Relaxed structures: R-3m B6As(10-11) on P-43m Cu3TaS4(110)

3 cells of B6As(10-11) on 2 of Cu3TaS4(110), with [1-10-1] along [001]; the film is strained by +2.6% and +2.6% in the plane and −1.0% along its normal. The learned potential PET-MAD placed the film on the substrate, for up to three pairs of terminations. DFT then relaxed up to 6 Å on each side of the interface, with the rest of the substrate held and the rest of the film rigid, and the same atoms of each slab alone.

The interface (24 As, 144 B, 30 Cu, 40 S and 10 Ta atoms), relaxed in r2SCAN+rVV10:
248
Lattice="5.4481 0 0 0 15.4094 0 0 0 51.84" pbc="T T F"
S 4.171 4.212 6.619
S 4.171 11.917 6.619
Cu 2.97 6 7.07
Cu 2.97 13.704 7.07
Ta 2.741 3.852 8.434
Ta 2.741 11.557 8.434
S 1.366 2.035 8.478
Cu 0.016 3.923 8.532
S 1.366 9.74 8.478
Cu 0.016 11.628 8.532
S 1.402 5.798 8.619
S 1.402 13.502 8.619
S 4.036 3.804 10.35
S 4.036 11.508 10.35
Cu 2.653 1.918 10.395
Cu 2.653 9.622 10.395
Cu 2.778 5.724 10.471
S 4.054 7.703 10.469
Cu 2.778 13.429 10.471
S 4.054 15.408 10.469
Cu 0 0 12.349
Ta 2.724 0 12.349
S 1.391 1.885 12.349
S 1.391 5.819 12.349
Cu 0 7.705 12.349
Ta 2.724 7.705 12.349
S 1.391 9.59 12.349
S 1.391 13.524 12.349
S 4.057 0 14.234
S 4.057 7.705 14.234
Cu 2.724 1.926 14.275
S 4.057 3.852 14.316
Cu 2.724 5.779 14.275
Cu 2.724 9.631 14.275
S 4.057 11.557 14.316
Cu 2.724 13.483 14.275
S 1.391 1.967 16.201
Cu 0 3.852 16.201
Ta 2.724 3.852 16.201
S 1.391 5.738 16.201
S 1.391 9.672 16.201
Cu 0 11.557 16.201
Ta 2.724 11.557 16.201
S 1.391 13.443 16.201
Cu 2.724 1.926 18.127
S 4.057 3.852 18.087
Cu 2.724 5.779 18.127
Cu 2.724 9.631 18.127
S 4.057 11.557 18.087
Cu 2.724 13.483 18.127
S 4.057 0 18.168
S 4.057 7.705 18.168
Cu 0 0 20.053
Ta 2.724 0 20.053
S 1.391 1.885 20.053
S 1.391 5.819 20.053
Cu 0 7.705 20.053
Ta 2.724 7.705 20.053
S 1.391 9.59 20.053
S 1.391 13.524 20.053
Cu 2.861 5.698 21.834
S 4.087 3.778 21.939
S 4.069 7.72 21.923
Cu 2.707 1.91 22.021
Cu 2.64 9.662 21.99
S 4.032 15.378 21.955
Cu 2.659 13.441 22.051
S 3.929 11.544 22.153
Cu 0.227 3.914 23.459
S 1.518 5.816 23.644
S 1.204 9.643 23.737
Ta 2.842 3.937 23.914
Cu 5.372 11.532 23.86
S 1.308 13.389 23.939
S 1.484 2.104 23.958
Ta 2.575 11.445 24.092
Cu 2.553 6.526 25.665
Cu 2.362 14.342 25.714
S 4.074 4.104 25.88
S 4.261 11.885 25.905
As 4.072 0.281 26.593
As 0.673 5.586 26.737
As 2.436 10.686 26.712
B 3.411 7.463 27.281
B 3.108 3.429 27.411
B 5.25 12.692 27.372
B 1.295 13.76 27.365
B 1.662 2.426 27.468
B 4.817 8.47 27.48
B 3.188 1.701 27.841
B 3.331 9.18 27.838
B 5.137 14.394 27.838
B 1.527 4.103 27.887
B 4.99 6.837 27.898
B 1.389 12.07 27.862
B 1.654 1.188 28.72
B 0.495 2.839 28.721
B 3.488 6.315 28.735
B 2.322 7.965 28.702
B 5.329 11.476 28.713
B 4.14 13.135 28.728
B 4.145 2.982 28.806
B 3.037 4.568 28.828
B 0.522 8.123 28.782
B 4.859 9.713 28.76
B 2.332 13.299 28.799
B 1.201 14.859 28.784
B 3.145 1.727 29.609
B 1.512 4.047 29.631
B 4.964 6.879 29.635
B 3.33 9.198 29.597
B 1.345 12.032 29.613
B 5.15 14.333 29.606
B 1.556 2.343 30.098
B 3.38 7.502 30.082
B 5.204 12.63 30.086
B 3.035 3.381 30.3
B 4.852 8.539 30.302
B 1.219 13.68 30.308
As 4.184 0.35 30.662
As 0.56 5.498 30.673
As 2.375 10.639 30.658
As 0.534 1.626 31.663
As 2.364 6.777 31.658
As 4.18 11.908 31.656
B 3.489 3.718 31.983
B 5.305 8.855 31.983
B 1.673 13.991 31.983
B 4.975 4.765 32.224
B 1.343 9.901 32.224
B 3.159 15.038 32.224
B 1.572 0.216 32.684
B 5.013 3.086 32.684
B 3.388 5.353 32.684
B 1.381 8.222 32.684
B 5.204 10.489 32.684
B 3.197 13.359 32.684
B 3.487 2.53 33.481
B 2.363 4.113 33.48
B 5.303 7.666 33.481
B 4.179 9.249 33.48
B 1.671 12.803 33.481
B 0.547 14.386 33.48
B 3.056 0.751 33.618
B 0.552 4.306 33.619
B 4.872 5.888 33.618
B 2.368 9.443 33.619
B 1.24 11.024 33.618
B 4.184 14.579 33.619
B 1.534 0.195 34.415
B 4.975 3.065 34.418
B 3.35 5.331 34.415
B 1.343 8.201 34.418
B 5.166 10.467 34.415
B 3.159 13.338 34.418
B 3.386 3.652 34.879
B 5.202 8.789 34.879
B 1.57 13.925 34.879
B 4.871 4.7 35.114
B 1.239 9.837 35.114
B 3.055 14.973 35.114
As 0.553 1.646 35.448
As 2.369 6.783 35.448
As 4.185 11.919 35.448
As 2.359 2.92 36.449
As 4.175 8.056 36.449
As 0.543 13.193 36.449
B 5.307 5.004 36.781
B 1.675 10.14 36.781
B 3.491 15.277 36.781
B 4.977 0.914 37.021
B 1.345 6.051 37.021
B 3.161 11.187 37.021
B 3.39 1.502 37.481
B 1.383 4.371 37.482
B 5.206 6.638 37.481
B 3.199 9.508 37.482
B 1.574 11.775 37.481
B 5.015 14.644 37.482
B 2.365 0.262 38.278
B 5.305 3.816 38.278
B 4.181 5.399 38.278
B 1.673 8.952 38.278
B 0.549 10.535 38.278
B 3.489 14.088 38.278
B 0.554 0.455 38.416
B 4.875 2.037 38.416
B 2.37 5.592 38.416
B 1.242 7.173 38.416
B 4.186 10.728 38.416
B 3.059 12.31 38.416
B 3.352 1.48 39.212
B 1.345 4.35 39.216
B 5.168 6.617 39.212
B 3.161 9.487 39.216
B 1.536 11.753 39.212
B 4.977 14.623 39.216
B 5.204 4.938 39.676
B 1.572 10.074 39.676
B 3.388 15.211 39.676
B 4.874 0.849 39.912
B 1.242 5.986 39.912
B 3.058 11.122 39.912
As 2.371 2.932 40.245
As 4.187 8.068 40.245
As 0.555 13.205 40.245
As 4.176 4.204 41.221
As 0.544 9.34 41.221
As 2.36 14.477 41.221
B 5.325 1.167 41.601
B 1.693 6.304 41.601
B 3.509 11.44 41.601
B 1.342 2.202 41.814
B 3.158 7.339 41.814
B 4.974 12.475 41.814
B 1.401 0.5 42.271
B 5.206 2.824 42.273
B 3.217 5.636 42.271
B 1.574 7.96 42.273
B 5.033 10.773 42.271
B 3.39 13.097 42.273
B 4.196 1.571 43.098
B 1.698 5.104 43.094
B 0.564 6.707 43.098
B 3.514 10.24 43.094
B 2.38 11.844 43.098
B 5.33 15.377 43.094
B 2.43 1.697 43.172
B 1.229 3.396 43.172
B 4.246 6.834 43.172
B 3.045 8.533 43.172
B 0.614 11.97 43.172
B 4.861 13.669 43.172
B 1.423 0.433 44.033
B 5.148 2.867 44.033
B 3.239 5.57 44.033
B 1.516 8.004 44.033
B 5.055 10.706 44.033
B 3.332 13.14 44.033
B 5.348 1.18 44.373
B 1.251 2.137 44.422
B 1.716 6.317 44.373
B 3.067 7.274 44.422
B 3.532 11.453 44.373
B 4.883 12.41 44.422
As 4.106 4.157 45.27
As 0.474 9.294 45.27
As 2.29 14.43 45.27

The strained slab of R-3m B6As(10-11) alone (24 As and 144 B atoms), relaxed in r2SCAN+rVV10:
168
Lattice="5.4481 0 0 0 15.4094 0 0 0 32" pbc="T T F"
As 4.168 0.364 6.628
As 0.548 5.509 6.627
As 2.365 10.647 6.628
B 1.621 2.416 7.52
B 3.437 7.551 7.519
B 5.253 12.688 7.519
B 2.996 3.39 7.56
B 4.811 8.525 7.56
B 1.18 13.664 7.559
B 3.179 1.702 7.893
B 1.465 4.123 7.894
B 4.997 6.838 7.894
B 3.281 9.259 7.894
B 1.365 11.976 7.893
B 5.096 14.395 7.894
B 1.649 1.172 8.776
B 0.457 2.857 8.775
B 3.466 6.308 8.776
B 2.273 7.993 8.775
B 5.282 11.444 8.776
B 4.089 13.129 8.775
B 4.128 2.995 8.852
B 3.001 4.586 8.855
B 0.495 8.132 8.854
B 4.817 9.723 8.855
B 2.311 13.269 8.853
B 1.184 14.859 8.854
B 3.128 1.734 9.667
B 1.48 4.064 9.668
B 4.944 6.871 9.667
B 3.295 9.2 9.668
B 1.312 12.008 9.667
B 5.111 14.336 9.668
B 1.539 2.357 10.137
B 3.354 7.494 10.137
B 5.171 12.63 10.137
B 3.005 3.394 10.351
B 4.82 8.531 10.351
B 1.188 13.667 10.351
As 4.16 0.36 10.721
As 0.528 5.497 10.721
As 2.345 10.634 10.721
As 0.518 1.635 11.709
As 2.334 6.771 11.709
As 4.151 11.908 11.709
B 3.459 3.716 12.035
B 5.275 8.853 12.035
B 1.643 13.989 12.035
B 4.945 4.763 12.275
B 1.313 9.899 12.275
B 3.129 15.036 12.275
B 1.543 0.214 12.735
B 4.983 3.084 12.736
B 3.358 5.351 12.735
B 1.351 8.22 12.736
B 5.175 10.487 12.735
B 3.167 13.357 12.736
B 3.458 2.528 13.532
B 2.333 4.111 13.532
B 5.274 7.664 13.532
B 4.149 9.247 13.532
B 1.642 12.801 13.532
B 0.517 14.384 13.532
B 3.027 0.749 13.67
B 0.523 4.304 13.67
B 4.843 5.886 13.67
B 2.339 9.441 13.67
B 1.211 11.022 13.67
B 4.155 14.577 13.67
B 1.505 0.193 14.467
B 4.945 3.062 14.47
B 3.321 5.329 14.467
B 1.313 8.199 14.47
B 5.137 10.465 14.467
B 3.129 13.335 14.47
B 3.357 3.65 14.93
B 5.173 8.786 14.93
B 1.541 13.923 14.93
B 4.842 4.698 15.166
B 1.21 9.835 15.166
B 3.026 14.971 15.166
As 0.524 1.644 15.499
As 2.34 6.78 15.499
As 4.156 11.917 15.499
As 2.329 2.918 16.5
As 4.145 8.054 16.5
As 0.513 13.191 16.5
B 5.277 5.002 16.832
B 1.645 10.138 16.832
B 3.461 15.275 16.832
B 4.947 0.912 17.072
B 1.315 6.048 17.072
B 3.132 11.185 17.072
B 3.361 1.5 17.532
B 1.353 4.369 17.533
B 5.177 6.636 17.532
B 3.169 9.506 17.533
B 1.545 11.773 17.532
B 4.985 14.642 17.533
B 2.335 0.26 18.329
B 5.276 3.813 18.33
B 4.151 5.396 18.329
B 1.644 8.95 18.33
B 0.519 10.533 18.329
B 3.46 14.086 18.33
B 0.525 0.453 18.467
B 4.845 2.035 18.467
B 2.341 5.59 18.467
B 1.213 7.171 18.467
B 4.157 10.726 18.467
B 3.029 12.308 18.467
B 3.323 1.478 19.264
B 1.316 4.348 19.267
B 5.139 6.614 19.264
B 3.132 9.484 19.267
B 1.507 11.751 19.264
B 4.947 14.621 19.267
B 5.175 4.936 19.727
B 1.543 10.072 19.727
B 3.359 15.208 19.727
B 4.844 0.847 19.963
B 1.212 5.984 19.963
B 3.028 11.12 19.963
As 2.342 2.93 20.297
As 4.158 8.066 20.297
As 0.526 13.203 20.297
As 4.146 4.202 21.273
As 0.514 9.338 21.273
As 2.33 14.475 21.273
B 5.296 1.165 21.652
B 1.664 6.301 21.652
B 3.48 11.438 21.652
B 1.312 2.2 21.866
B 3.128 7.337 21.866
B 4.944 12.473 21.866
B 1.372 0.498 22.322
B 5.176 2.822 22.325
B 3.188 5.634 22.322
B 1.544 7.958 22.325
B 5.004 10.771 22.322
B 3.36 13.095 22.325
B 4.166 1.569 23.149
B 1.669 5.102 23.145
B 0.534 6.705 23.149
B 3.485 10.238 23.145
B 2.35 11.842 23.149
B 5.301 15.375 23.145
B 2.401 1.695 23.223
B 1.2 3.394 23.223
B 4.216 6.832 23.223
B 3.015 8.531 23.223
B 0.585 11.968 23.223
B 4.832 13.667 23.223
B 1.394 0.431 24.084
B 5.119 2.865 24.085
B 3.21 5.568 24.084
B 1.487 8.001 24.085
B 5.026 10.704 24.084
B 3.303 13.138 24.085
B 5.319 1.178 24.424
B 1.687 6.315 24.424
B 3.503 11.451 24.424
B 1.221 2.135 24.474
B 3.037 7.272 24.474
B 4.854 12.408 24.474
As 4.076 4.155 25.321
As 0.444 9.292 25.321
As 2.26 14.428 25.321
